Relaxed surfaces of MnPdGe (Pnma)

Miller indices refer to the conventional cell with roughly a = 6.3 Å, b = 3.9 Å, c = 7.4 Å. A slab's termination, or an adsorbate's site, needn't be the most stable one. Unless it was free, the lattice is the bulk crystal's, which may come from another functional.

A (100) slab (8 Ge, 8 Mn and 8 Pd atoms, net moment 0.1 μB), relaxed in r2SCAN:
24
Lattice="3.9363 0 0 0 7.589 0 0 0 26.2622" pbc="T T F"
Mn 2.952 5.292 7.962
Ge 0.984 6.764 8.37
Pd 2.952 0.491 8.762
Ge 2.952 2.935 8.872
Pd 0.984 4.437 9.574
Mn 0.984 1.577 10.271
Mn 2.952 6.188 10.71
Pd 2.952 3.354 11.439
Ge 2.952 0.96 11.989
Ge 0.984 4.762 12.076
Pd 0.984 7.159 12.635
Mn 0.984 2.428 13.355
Mn 2.952 5.214 13.816
Pd 2.952 0.491 14.542
Ge 2.952 2.906 15.109
Ge 0.984 6.694 15.17
Pd 0.984 4.294 15.765
Mn 0.984 1.444 16.422
Mn 2.952 6.091 16.906
Pd 2.952 3.26 17.596
Ge 0.984 4.756 18.325
Pd 0.984 7.189 18.415
Ge 2.952 0.944 18.784
Mn 0.984 2.381 19.186

A (101) slab (24 Ge, 24 Mn and 24 Pd atoms), relaxed in r2SCAN with the first 24 atoms held:
72
Lattice="3.9363 0 0 0 19.6147 0 0 0 27.4838" pbc="T T F"
Ge 2.952 5.127 11.947
Ge 2.952 14.934 11.947
Mn 0.984 3.142 12.017
Mn 0.984 12.95 12.017
Mn 2.952 7.76 12.366
Mn 2.952 17.568 12.366
Pd 0.984 0.227 12.675
Pd 0.984 10.034 12.675
Ge 2.952 1.692 13.104
Ge 2.952 11.5 13.104
Pd 0.984 5.838 13.287
Pd 0.984 15.645 13.287
Pd 2.952 3.894 14.185
Pd 2.952 13.702 14.185
Ge 0.984 8.084 14.325
Ge 0.984 17.891 14.325
Pd 2.952 9.538 14.758
Pd 2.952 19.345 14.758
Mn 0.984 1.975 15.087
Mn 0.984 11.782 15.087
Mn 2.952 6.604 15.422
Mn 2.952 16.412 15.422
Ge 0.984 4.605 15.537
Ge 0.984 14.412 15.537
Ge 2.952 8.942 7.125
Ge 2.952 18.749 7.125
Mn 0.984 7.184 7.434
Mn 0.984 16.992 7.434
Mn 2.952 1.835 7.797
Ge 2.952 5.61 7.846
Mn 2.952 11.642 7.797
Ge 2.952 15.417 7.846
Pd 0.984 4.187 7.981
Pd 0.984 13.995 7.981
Pd 0.984 9.769 8.467
Pd 0.984 19.577 8.467
Pd 2.952 7.69 9.425
Pd 2.952 17.497 9.425
Ge 0.984 2.227 9.549
Ge 0.984 12.034 9.549
Pd 2.952 3.717 9.945
Pd 2.952 13.525 9.945
Mn 0.984 5.852 10.249
Mn 0.984 15.659 10.249
Mn 2.952 0.699 10.618
Mn 2.952 10.506 10.618
Ge 0.984 8.525 10.712
Ge 0.984 18.333 10.712
Ge 2.952 1.219 16.755
Mn 0.984 9.067 16.808
Ge 2.952 11.027 16.755
Mn 0.984 18.874 16.808
Mn 2.952 3.901 17.229
Mn 2.952 13.708 17.229
Pd 0.984 6.036 17.519
Pd 0.984 15.844 17.519
Ge 2.952 7.556 17.889
Ge 2.952 17.364 17.889
Pd 0.984 2.06 18.015
Pd 0.984 11.867 18.015
Pd 2.952 9.787 18.988
Pd 2.952 19.594 18.988
Ge 0.984 4.197 19.549
Pd 2.952 5.629 19.508
Ge 0.984 14.004 19.549
Pd 2.952 15.436 19.508
Mn 0.984 7.96 19.636
Mn 0.984 17.767 19.636
Mn 2.952 2.583 19.96
Mn 2.952 12.39 19.96
Ge 0.984 0.854 20.329
Ge 0.984 10.661 20.329

A (201) slab (32 Ge, 32 Mn and 32 Pd atoms), relaxed in r2SCAN with the first 36 atoms held:
96
Lattice="3.9363 0 0 0 32.8002 0 0 0 25.4097" pbc="T T F"
Mn 0.984 8.379 11.037
Mn 0.984 24.779 11.037
Ge 0.984 3.785 11.099
Ge 0.984 20.185 11.099
Mn 0.984 1.139 11.44
Mn 0.984 17.539 11.44
Pd 0.984 11.328 11.461
Pd 0.984 27.729 11.461
Ge 0.984 13.78 11.795
Pd 2.952 15.297 11.783
Ge 0.984 30.18 11.795
Pd 2.952 31.697 11.783
Pd 0.984 5.784 12.52
Ge 2.952 7.311 12.501
Pd 0.984 22.184 12.52
Ge 2.952 23.711 12.501
Mn 2.952 3.52 12.892
Pd 2.952 9.733 12.889
Mn 2.952 19.92 12.892
Pd 2.952 26.133 12.889
Ge 2.952 0.879 13.263
Mn 2.952 12.687 13.278
Ge 2.952 17.279 13.263
Mn 2.952 29.087 13.278
Mn 0.984 15.403 13.911
Mn 0.984 31.803 13.911
Ge 0.984 10.809 13.974
Ge 0.984 27.209 13.974
Pd 0.984 1.952 14.336
Mn 0.984 8.162 14.314
Pd 0.984 18.352 14.336
Mn 0.984 24.562 14.314
Ge 0.984 4.403 14.67
Pd 2.952 5.92 14.657
Ge 0.984 20.803 14.67
Pd 2.952 22.32 14.657
Ge 2.952 3.049 7.465
Mn 2.952 5.641 7.462
Ge 2.952 19.449 7.465
Mn 2.952 22.041 7.462
Ge 0.984 13.069 7.754
Mn 2.952 14.612 7.796
Ge 0.984 29.47 7.754
Mn 2.952 31.012 7.796
Pd 2.952 11.629 8.006
Pd 2.952 28.029 8.006
Ge 0.984 6.918 8.291
Ge 0.984 23.318 8.291
Mn 0.984 1.497 8.353
Mn 0.984 17.897 8.353
Mn 0.984 9.931 8.461
Mn 0.984 26.331 8.461
Pd 0.984 4.316 8.636
Pd 0.984 20.716 8.636
Pd 2.952 8.124 9.032
Pd 2.952 24.524 9.032
Ge 2.952 0.224 9.559
Pd 0.984 15.035 9.572
Ge 2.952 16.624 9.559
Pd 0.984 31.435 9.572
Pd 2.952 2.673 10.036
Pd 2.952 19.073 10.036
Mn 2.952 12.977 10.196
Mn 2.952 29.377 10.196
Mn 2.952 5.64 10.344
Ge 2.952 10.285 10.264
Mn 2.952 22.04 10.344
Ge 2.952 26.685 10.264
Ge 2.952 14.345 15.35
Ge 2.952 30.745 15.35
Pd 0.984 12.847 15.363
Pd 0.984 29.247 15.363
Pd 2.952 0.355 15.789
Mn 2.952 11.019 15.833
Pd 2.952 16.755 15.789
Mn 2.952 27.419 15.833
Mn 2.952 3.034 15.904
Mn 2.952 19.434 15.904
Ge 2.952 8.1 16.278
Ge 2.952 24.5 16.278
Mn 0.984 6.614 16.697
Pd 0.984 9.541 16.655
Mn 0.984 23.014 16.697
Pd 0.984 25.941 16.655
Ge 0.984 1.431 17.004
Mn 0.984 15.2 16.981
Ge 0.984 17.831 17.004
Mn 0.984 31.6 16.981
Pd 0.984 3.878 17.414
Pd 0.984 20.278 17.414
Ge 2.952 5.338 17.486
Pd 2.952 13.13 17.522
Ge 2.952 21.739 17.486
Pd 2.952 29.53 17.522
Ge 0.984 11.716 17.893
Ge 0.984 28.116 17.893

A (012) slab (32 Ge, 32 Mn and 32 Pd atoms, net moment 1.1 μB), relaxed in r2SCAN with the first 36 atoms held:
96
Lattice="10.9348 0 0 0 12.4243 0 0 0 25.9001" pbc="T T F"
Pd 9.134 4.056 11.238
Pd 9.134 10.268 11.238
Mn 0.966 2.89 11.272
Mn 0.966 9.102 11.272
Ge 9.461 1.534 11.577
Ge 6.746 4.643 11.596
Ge 9.461 7.746 11.577
Ge 6.746 10.855 11.596
Pd 7.068 2.13 11.93
Mn 4.294 3.332 11.889
Pd 7.068 8.342 11.93
Mn 4.294 9.544 11.889
Mn 5.017 0.216 12.638
Pd 2.25 5.262 12.604
Mn 5.017 6.428 12.638
Pd 2.25 11.474 12.604
Ge 2.576 1.572 12.943
Ge 2.576 7.784 12.943
Ge 10.797 4.675 12.962
Ge 10.797 10.887 12.962
Pd 0.184 0.976 13.296
Mn 8.345 5.986 13.255
Pd 0.184 7.188 13.296
Mn 8.345 12.199 13.255
Mn 9.067 2.89 14.004
Pd 6.3 4.056 13.97
Mn 9.067 9.102 14.004
Pd 6.3 10.268 13.97
Ge 6.627 1.534 14.309
Ge 3.912 4.643 14.328
Ge 6.627 7.746 14.309
Ge 3.912 10.855 14.328
Mn 1.46 3.332 14.621
Mn 1.46 9.544 14.621
Pd 4.234 2.13 14.662
Pd 4.234 8.342 14.662
Ge 8.086 1.549 7.435
Pd 7.75 11.551 7.375
Ge 5.368 10.936 7.476
Mn 10.404 0.174 7.604
Pd 5.718 0.999 7.939
Mn 3.064 12.159 7.98
Pd 1.023 10.308 8.511
Ge 1.363 1.594 8.587
Ge 1.49 7.885 8.749
Mn 3.835 9.204 8.706
Ge 9.502 10.509 8.72
Mn 3.716 2.866 8.768
Pd 0.927 4.029 8.772
Ge 9.531 4.852 8.843
Pd 9.771 2.233 9.152
Mn 7.185 3.33 9.214
Pd 10.004 8.166 9.234
Mn 6.989 9.594 9.224
Pd 5.158 5.181 9.838
Mn 7.918 0.16 9.922
Mn 7.857 6.407 10.007
Ge 5.514 7.657 10.015
Pd 5.037 11.519 9.993
Ge 2.745 4.815 10.161
Ge 5.366 1.586 10.254
Ge 2.63 10.882 10.261
Mn 0.166 12.211 10.458
Pd 2.873 0.967 10.565
Mn 0.338 6.06 10.567
Pd 3.097 7.245 10.556
Mn 2.11 0.176 15.32
Pd 10.481 5.271 15.331
Pd 10.272 11.399 15.349
Mn 2.245 6.413 15.415
Ge 10.742 7.782 15.646
Ge 10.633 1.401 15.748
Ge 8.01 4.617 15.656
Mn 5.449 6.047 15.939
Pd 8.329 7.113 15.913
Ge 7.857 10.984 15.917
Mn 5.516 12.213 15.88
Pd 8.227 1.031 16.051
Mn 6.193 2.855 16.657
Pd 3.627 3.962 16.745
Mn 6.401 9.027 16.684
Pd 3.373 10.523 16.687
Ge 3.876 1.331 17.081
Pd 1.531 2.198 17.095
Mn 9.72 3.383 17.142
Ge 0.942 10.736 17.149
Ge 3.897 8.162 17.199
Mn 9.516 9.422 17.177
Ge 1.131 4.648 17.309
Pd 1.436 8.325 17.375
Mn 10.304 6.457 17.912
Pd 7.693 5.193 17.966
Mn 3.027 6.037 18.289
Ge 5.33 4.64 18.437
Ge 8.051 7.686 18.442
Pd 5.648 7.065 18.484
